Relaxed structures: amorphous Fe63B27Co5Si5

A learned potential made each cell by melting and quenching, and DFT then relaxed it at 0 K.

A cell of the glass, with its volume free (27 B, 5 Co, 63 Fe and 5 Si atoms), relaxed in r2SCAN:
100
Lattice="9.9808 0 0 0 9.9808 0 0 0 9.9808" pbc="T T T"
Co 9.903 0.411 0.086
Fe 3.42 7.027 0.176
Fe 0.991 5.827 0.43
Fe 8.082 6.746 0.396
Fe 0.208 8.073 0.466
Fe 6.182 0.961 0.659
Fe 4.62 2.893 0.947
Fe 3.905 9.367 0.93
Fe 7.373 3.018 0.999
Fe 7.844 9.117 1.012
B 8.378 1.185 1.083
Fe 1.902 1.419 1.112
B 1.675 9.299 1.235
Si 8.751 4.793 1.426
Fe 3.581 5.037 1.734
B 5.853 9.131 1.702
Fe 5.479 7.018 1.789
Fe 9.716 2.339 2.116
B 2.646 3.172 2.111
B 7.375 6.351 2.235
Fe 6.072 4.684 2.339
B 1.133 8.049 2.334
Fe 0.822 4.383 2.363
B 3.361 1.55 2.481
Fe 9.939 9.92 2.534
B 6.131 2.629 2.643
Fe 9.193 7.319 2.644
Co 5.091 0.774 2.706
Fe 2.959 7.217 2.666
Fe 7.546 1.107 2.95
B 1.195 6.382 3.114
Fe 2.493 9.632 3.068
Fe 7.069 8.308 3.268
Si 4.696 8.598 3.447
Fe 8.216 3.625 3.453
Fe 1.657 2.006 3.556
Fe 4.235 3.108 3.607
Fe 4.549 5.957 3.918
Fe 2.369 4.533 3.985
B 9.429 1.535 4.054
B 5.866 1.857 4.231
Fe 7.3 6.079 4.201
Fe 9.744 5.617 4.38
Fe 0.846 8.157 4.393
Fe 8.571 9.667 4.529
Fe 3.816 0.803 4.693
Fe 6.083 4.105 4.727
B 8.819 7.563 4.763
Fe 6.084 9.85 5.025
Fe 0.201 3.181 5.085
Fe 1.239 0.41 5.299
Fe 7.622 2.254 5.314
Fe 2.029 6.342 5.382
B 8.226 4.426 5.523
B 7.324 8.175 5.499
Fe 3.541 8.52 5.455
Si 2.699 2.602 5.613
B 9.331 1.156 5.843
Fe 5.594 6.71 5.924
B 0.14 6.94 6.048
B 1.861 4.423 6.058
Fe 4.009 4.671 6.082
Fe 5.153 2.213 6.164
Co 8.14 6.462 6.403
B 4.673 0.034 6.584
B 3.518 6.836 6.648
Fe 9.328 8.773 6.551
Fe 0.046 4.965 6.708
Fe 7.607 0.503 6.935
Fe 1.699 8.219 6.949
Co 2.886 0.791 7.142
Fe 6.599 4.462 7.098
Fe 6.116 8.629 7.24
Fe 8.947 2.825 7.268
B 6.748 2.421 7.502
Fe 1.583 3.043 7.636
Fe 0.271 0.689 7.688
Fe 2.315 5.581 8.009
Fe 3.863 8.551 8.082
Fe 4.411 3.478 8.215
Fe 4.708 6.163 8.15
Fe 5.391 1.028 8.332
Si 7.006 6.569 8.313
Fe 9.81 6.68 8.294
B 0.374 8.734 8.487
B 0.498 4.565 8.663
Fe 8.331 8.614 8.677
B 6.81 9.785 8.898
Fe 8.342 4.646 8.982
B 1.686 7.469 8.967
Fe 7.935 1.539 9.058
B 1.411 1.578 9.104
B 6.34 2.998 9.174
Si 3.438 1.449 9.329
Co 2.04 9.5 9.275
B 3.761 4.984 9.584
Fe 5.796 8.18 9.693
Fe 9.849 2.864 9.751
Fe 2.197 3.659 9.924
Fe 5.881 5.038 9.909

A cell of the glass, with its volume free (27 B, 5 Co, 63 Fe and 5 Si atoms), relaxed in r2SCAN:
100
Lattice="9.9861 0 0 0 9.9861 0 0 0 9.9861" pbc="T T T"
Co 0.06 4.674 0.326
Fe 5.431 7.06 0.375
Fe 0.168 1.214 0.494
Fe 9.283 7.185 0.468
Fe 2.602 1.559 0.639
Fe 6.115 9.401 0.638
B 5.528 4.905 0.677
Fe 1.622 6.482 0.695
B 3.536 7.566 0.723
Si 2.196 4.038 0.839
B 0.507 8.876 0.798
Co 7.468 5.645 1.02
B 4.31 0.364 1.2
B 7.181 7.696 1.333
Fe 8.337 3.339 1.419
Fe 2.474 9.114 1.381
Co 4.473 2.894 1.5
Fe 3.861 5.622 1.565
Fe 8.629 9.325 1.56
Fe 6.448 1.381 1.871
B 8.755 1.4 2.059
Fe 0.509 2.9 2.333
B 2.792 7.289 2.279
Si 9.475 5.472 2.447
B 2.599 2.78 2.476
Fe 6.287 3.992 2.509
Fe 4.672 8.619 2.454
Fe 1.006 0.431 2.746
Fe 0.762 7.753 2.72
B 6.825 8.927 2.667
Fe 5.805 6.313 2.849
Fe 1.842 5.165 2.992
Fe 3.585 0.975 3.059
Fe 8.242 7.324 3.067
B 7.945 0.289 3.2
B 5.305 2.275 3.385
B 2.642 8.831 3.383
Fe 4.002 4.121 3.592
Co 7.906 2.374 3.747
Fe 6.073 0.388 4.119
Fe 3.384 6.806 4.133
Si 9.968 1.724 4.447
Fe 9.922 4.125 4.372
Fe 7.703 5.324 4.445
Fe 9.52 9.108 4.416
Fe 2.126 2.774 4.462
Fe 6.211 7.957 4.632
B 1.726 8.3 4.723
B 8.136 0.627 4.862
Fe 0.296 6.649 4.947
Fe 6.087 3.355 4.963
B 8.259 7.409 5.098
Fe 3.877 9.077 5.115
Fe 4.366 1.683 5.218
Fe 1.915 0.522 5.425
Fe 5.199 5.623 5.382
B 8.349 3.333 5.569
B 4.01 3.732 5.587
Fe 2.027 4.918 5.626
B 5.679 9.646 6.044
Fe 6.848 1.419 6.193
Fe 9.448 0.704 6.483
Fe 0.517 2.813 6.543
Fe 2.671 7.059 6.45
Fe 0.785 8.635 6.549
Fe 7.787 9.008 6.47
Fe 9.371 4.973 6.622
Fe 7.143 6.697 6.687
Si 6.988 4.507 6.775
Fe 2.812 2.826 6.967
B 0.873 6.412 7.1
Fe 5.008 7.915 7.14
Fe 4.142 0.569 7.248
Si 3.874 5.077 7.222
B 2.925 8.891 7.293
Fe 5.234 3.053 7.387
Fe 8.208 2.825 7.66
Co 9.15 7.315 7.675
B 8.015 0.745 7.874
Fe 1.606 0.639 7.978
Fe 6.261 9.648 8.213
B 6.558 1.719 8.254
B 9.623 1.576 8.415
Fe 1.874 5.082 8.364
Fe 5.797 5.569 8.58
B 3.272 1.853 8.68
Fe 8.259 5.146 8.807
B 0.222 6.11 8.842
Fe 3.574 6.829 8.787
Fe 1.442 7.947 8.801
Fe 9.409 9.416 8.862
Fe 1.25 2.885 8.973
Fe 7.316 7.657 9.073
Fe 3.924 3.818 9.281
Fe 3.699 9.342 9.308
B 9.08 3.05 9.48
Fe 5.067 1.469 9.595
Fe 6.622 3.399 9.686
B 1.568 9.82 9.77
Fe 7.839 1.263 9.877

A cell of the glass, with its volume free (27 B, 5 Co, 63 Fe and 5 Si atoms), relaxed in r2SCAN:
100
Lattice="9.9804 0 0 0 9.9804 0 0 0 9.9804" pbc="T T T"
B 1.981 3.598 0.083
Fe 4.672 9.846 0.095
Si 8.388 1.712 0.313
B 3.735 4.162 0.339
Fe 8.562 7.812 0.378
Fe 2.056 9.973 0.493
Fe 7.112 4.074 0.574
Fe 6.07 1.665 0.754
B 7.056 6.317 0.784
Fe 1.155 6.998 0.848
B 1.796 2.007 0.935
B 0.273 1.085 0.97
Fe 0.086 3.133 1.045
B 1.36 4.954 1.133
Fe 9.088 5.467 1.25
Fe 7.386 9.609 1.286
Fe 5.486 7.692 1.447
Fe 3.47 5.873 1.632
Fe 3.025 8.265 1.842
Fe 5.02 3.629 1.914
B 5.39 9.816 1.943
Fe 3.674 1.16 2.071
Fe 0.482 9.168 2.059
Fe 2.544 3.564 2.153
B 7.75 7.159 2.206
B 9.585 7.262 2.242
Co 7.757 3.48 2.708
Fe 8.608 1.162 2.803
Fe 1.106 1.536 2.863
Fe 6.212 5.829 3.014
B 2.233 9.788 3.037
Si 0.04 3.936 3.117
Fe 1.394 6.055 3.137
Fe 5.94 1.368 3.2
B 4.244 7.146 3.169
Fe 6.569 8.65 3.294
Fe 8.846 8.599 3.628
Fe 4.285 9.227 3.597
B 3.934 2.845 3.658
Fe 8.818 5.974 3.679
Fe 3.912 5.126 3.967
Fe 5.726 3.604 4.203
Fe 2.978 1.165 4.443
B 7.361 2.368 4.419
Fe 1.918 3.439 4.465
Fe 2.31 8.267 4.546
Fe 0.521 0.092 4.707
Fe 9.446 2.387 4.921
B 5.839 9.435 4.926
Fe 7.694 0.422 5.038
Fe 7.742 4.381 5.082
Fe 4.984 7.323 5.126
Fe 7.471 7.344 5.212
B 5.815 5.381 5.253
Fe 0.226 4.745 5.363
Fe 0.17 7.366 5.377
Fe 5.446 1.437 5.538
Si 2.217 5.86 5.464
Fe 3.723 3.258 5.888
B 8.895 8.984 5.859
B 2.3 9.889 6.034
B 7.779 2.438 6.208
Fe 4.265 9.389 6.189
Co 1.384 1.824 6.434
B 3.463 1.25 6.469
Si 8.672 5.861 6.618
Fe 6.039 3.68 6.652
Fe 4.179 5.674 6.749
Fe 6.642 9.01 6.809
Fe 2.753 7.712 6.944
B 6.909 1.159 7.046
Fe 0.706 9.158 6.987
Fe 9.01 0.87 7.147
Fe 6.426 6.184 7.133
Co 9.31 3.572 7.304
Fe 1.824 4.032 7.277
B 4.915 7.638 7.379
Fe 0.77 6.305 7.469
B 2.984 2.279 7.807
Fe 8.704 7.969 7.811
Fe 5.043 1.439 7.994
Fe 2.784 0.136 8.174
B 4.918 9.192 8.175
Co 4.1 3.929 8.271
Fe 7.274 2.661 8.452
B 6.142 4.45 8.519
Fe 0.944 1.953 8.833
Fe 7.183 0.087 8.895
Fe 7.971 5.563 8.897
Si 1.446 8.16 8.915
Fe 6.342 7.763 9.116
Fe 0.491 4.737 9.22
Fe 2.691 5.692 9.175
B 9.751 6.677 9.252
B 8.882 3.593 9.406
Co 3.746 7.785 9.405
Fe 9.663 9.764 9.433
B 5.333 3.345 9.726
Fe 3.517 2.128 9.846
Fe 5.254 5.651 9.888

A cell of the glass, with its volume free (27 B, 5 Co, 63 Fe and 5 Si atoms), relaxed in r2SCAN:
100
Lattice="9.9918 0 0 0 9.9918 0 0 0 9.9918" pbc="T T T"
B 3.321 0.044 0.114
B 4.683 8.967 0.077
Fe 2.599 5.6 0.207
B 0.687 6.553 0.178
Fe 7.017 2.633 0.462
B 8.11 8.745 0.511
Fe 8.833 0.758 0.554
Fe 0.916 2.137 0.569
B 2.322 3.633 0.557
Fe 0.232 4.455 0.594
Fe 2.561 7.994 0.691
Fe 5.169 7.11 0.786
Fe 0.067 8.314 1.071
Fe 3.185 1.849 1.195
Fe 6.405 9.548 1.333
B 9.034 2.846 1.354
Fe 4.195 4.31 1.586
Fe 7.994 4.807 1.589
B 6.173 3.848 1.983
Fe 7.811 7.268 2.005
Si 1.552 9.927 2.107
Fe 0.787 6.179 2.153
Fe 4.12 9.38 2.164
Co 5.294 1.992 2.308
Si 8.469 9.555 2.516
Fe 1.985 3.987 2.646
Fe 3.425 6.575 2.593
Fe 7.635 1.946 2.746
Fe 5.834 5.834 2.734
B 1.697 7.89 2.656
B 5.785 7.98 2.656
Fe 0.05 1.635 2.777
B 3.8 3.09 3.209
Fe 9.57 4.158 3.298
Co 2.708 1.35 3.436
B 9.184 6.367 3.357
B 7.666 5.696 3.575
Fe 6.194 9.955 3.605
Fe 9.965 8.26 3.809
Fe 6.868 3.83 4.032
B 4.202 0.098 4.171
B 1.162 2.533 4.192
Fe 2.534 8.909 4.175
Fe 7.427 7.816 4.329
Fe 4.65 7.792 4.4
Fe 3.883 4.908 4.581
Fe 1.725 6.613 4.625
Fe 8.33 0.288 4.656
Fe 4.789 2.067 4.717
B 2.788 2.96 4.702
Fe 0.764 0.509 4.841
Si 9.139 2.553 4.938
Fe 1.253 4.292 5.257
Fe 8.811 5.556 5.28
Fe 6.23 5.823 5.295
B 1.125 8.53 5.661
Fe 5.471 9.818 5.821
Fe 7.041 1.877 5.882
Fe 3.142 0.803 5.964
B 4.183 6.502 5.986
B 9.577 9.306 6.034
Si 5.552 3.738 6.074
B 7.586 4.038 6.07
B 7.665 7.101 6.235
B 0.468 5.66 6.427
Fe 1.258 2.236 6.485
Fe 3.054 8.259 6.54
Fe 3.296 3.482 6.735
Fe 7.585 9.225 6.677
Fe 5.713 7.621 6.835
Fe 2.412 5.899 6.945
Fe 9.603 7.438 6.879
Fe 9.096 1.208 7.004
Fe 9.36 3.778 7.063
Fe 1.2 9.843 7.312
Fe 4.986 1.863 7.383
Fe 4.96 5.32 7.612
Fe 7.47 5.551 7.615
B 7.649 7.569 7.915
Fe 4.643 9.628 8.002
Fe 6.912 3.28 8.079
Si 7.121 0.917 8.408
B 3.207 4.852 8.39
Fe 2.821 1.418 8.513
B 0.658 1.587 8.48
Fe 1.585 3.598 8.534
Fe 0.146 5.499 8.451
Fe 1.33 7.633 8.591
B 2.765 9.104 8.638
Co 4.011 7.274 8.69
Fe 9.1 9.177 8.658
B 6.156 6.741 8.757
Co 9.063 2.669 9.142
Co 6.577 8.68 9.144
Fe 4.29 3.401 9.32
B 8.293 4.553 9.294
Fe 8.505 6.736 9.685
Fe 1.237 9.952 9.771
Fe 5.208 1.104 9.924
Fe 6.184 4.987 9.974
